Relaxed structures: BaMgBiH

Superlattices of BaMgBiH and BaMgSbH were built with (100) interfaces. Each has n planes of Bi and then n of Sb, and n was varied. Indices refer to the conventional cell of the ordered crystal (P4/nmm). Each stands free: its atoms and lattice relaxed, so the two kinds of layer share one in-plane lattice. The two pure crystals are given unstrained, in the same structure.

BaMgBiH (P4/nmm), relaxed in HSE06 (VASP):
{"group": "P4/nmm", "origin": 2, "cell": {"a": 4.71, "c": 9.555}, "sites": [["Ba", "2c", 0.25, 0.25, 0.6355], ["Bi", "2c", 0.25, 0.25, 0.1876], ["H", "2b", 0.25, 0.75, 0.5], ["Mg", "2a", 0.25, 0.75, 0]]}

BaMgBiH (P4/nmm), relaxed in PBEsol (VASP):
{"group": "P4/nmm", "origin": 2, "cell": {"a": 4.707, "c": 9.123}, "sites": [["Ba", "2c", 0.25, 0.25, 0.6323], ["Bi", "2c", 0.25, 0.25, 0.1974], ["H", "2b", 0.25, 0.75, 0.5], ["Mg", "2a", 0.25, 0.75, 0]]}

BaMgBiH (P4/nmm), relaxed in r2SCAN (VASP):
{"group": "P4/nmm", "origin": 2, "cell": {"a": 4.721, "c": 9.552}, "sites": [["Ba", "2c", 0.25, 0.25, 0.6354], ["Bi", "2c", 0.25, 0.25, 0.1868], ["H", "2b", 0.25, 0.75, 0.5], ["Mg", "2a", 0.25, 0.75, 0]]}

BaMgBiH (P4/nmm), relaxed in SOGGA (VASP):
{"group": "P4/nmm", "origin": 2, "cell": {"a": 4.704, "c": 8.987}, "sites": [["Ba", "2c", 0.25, 0.25, 0.6328], ["Bi", "2c", 0.25, 0.25, 0.2008], ["H", "2b", 0.25, 0.75, 0.5], ["Mg", "2a", 0.25, 0.75, 0]]}

Ba2Mg2BiSbH2 (P4mm), 1 + 1 superlattice, relaxed in PBEsol (VASP):
{"group": "P4mm", "cell": {"a": 4.679, "c": 9.066}, "sites": [["Ba", "1a", 0, 0, 0.3692], ["Ba", "1b", 0.5, 0.5, 0.6364], ["Bi", "1b", 0.5, 0.5, 0.1945], ["H", "2c", 0, 0.5, 0.5011], ["Mg", "2c", 0, 0.5, 0.9961], ["Sb", "1a", 0, 0, 0.8055]]}

Ba2Mg2BiSbH2 (P4mm), 1 + 1 superlattice, relaxed in r2SCAN (VASP):
{"group": "P4mm", "cell": {"a": 4.689, "c": 9.537}, "sites": [["Ba", "1a", 0, 0, 0.3649], ["Ba", "1b", 0.5, 0.5, 0.6394], ["Bi", "1b", 0.5, 0.5, 0.1838], ["H", "2c", 0, 0.5, 0.5007], ["Mg", "2c", 0, 0.5, 0.9967], ["Sb", "1a", 0, 0, 0.8172]]}

Ba2Mg2BiSbH2 (P4mm), 1 + 1 superlattice, relaxed in SOGGA (VASP):
{"group": "P4mm", "cell": {"a": 4.678, "c": 8.914}, "sites": [["Ba", "1a", 0, 0, 0.3692], ["Ba", "1b", 0.5, 0.5, 0.6365], ["Bi", "1b", 0.5, 0.5, 0.198], ["H", "2c", 0, 0.5, 0.5011], ["Mg", "2c", 0, 0.5, 0.996], ["Sb", "1a", 0, 0, 0.802]]}

Ba2Mg2BiSbH2 (P21/m), 2 + 2 superlattice, relaxed in PBEsol (VASP):
{"group": "P2_1/m", "cell": {"a": 9.076, "b": 4.679, "c": 9.351, "beta": 90.0}, "sites": [["Ba", "2e", 0.3656, 0.25, 0.627], ["Ba", "2e", 0.3668, 0.25, 0.123], ["Bi", "2e", 0.1971, 0.75, 0.374], ["H", "2e", 0.4996, 0.75, 0.1253], ["H", "2e", 0.4996, 0.25, 0.3753], ["Mg", "2e", 0.0015, 0.25, 0.8765], ["Mg", "2e", 0.0015, 0.75, 0.6266], ["Sb", "2e", 0.1916, 0.75, 0.8761]]}

Ba2Mg2BiSbH2 (P21/m), 2 + 2 superlattice, relaxed in r2SCAN (VASP):
{"group": "P2_1/m", "cell": {"a": 9.372, "b": 4.688, "c": 9.547, "beta": 90.0}, "sites": [["Ba", "2e", 0.1272, 0.75, 0.3631], ["Ba", "2e", 0.3772, 0.25, 0.6379], ["Bi", "2e", 0.1255, 0.75, 0.8135], ["H", "2e", 0.1255, 0.25, 0.5006], ["H", "2e", 0.3755, 0.75, 0.5007], ["Mg", "2e", 0.1261, 0.25, 0.001], ["Mg", "2e", 0.376, 0.75, 0.001], ["Sb", "2e", 0.3756, 0.25, 0.1799]]}

Ba2Mg2BiSbH2 (P21/m), 2 + 2 superlattice, relaxed in SOGGA (VASP):
{"group": "P2_1/m", "cell": {"a": 8.924, "b": 4.678, "c": 9.349, "beta": 90.0}, "sites": [["Ba", "2e", 0.365, 0.25, 0.627], ["Ba", "2e", 0.3673, 0.25, 0.123], ["Bi", "2e", 0.2005, 0.75, 0.3738], ["H", "2e", 0.4997, 0.75, 0.1256], ["H", "2e", 0.4997, 0.25, 0.3756], ["Mg", "2e", 0.0016, 0.75, 0.6267], ["Mg", "2e", 0.0016, 0.25, 0.8766], ["Sb", "2e", 0.1951, 0.75, 0.8763]]}

BaMgSbH (P4/nmm), relaxed in SOGGA (VASP):
{"group": "P4/nmm", "origin": 2, "cell": {"a": 4.652, "c": 8.845}, "sites": [["Ba", "2c", 0.25, 0.25, 0.6347], ["H", "2b", 0.25, 0.75, 0.5], ["Mg", "2a", 0.25, 0.75, 0], ["Sb", "2c", 0.25, 0.25, 0.195]]}
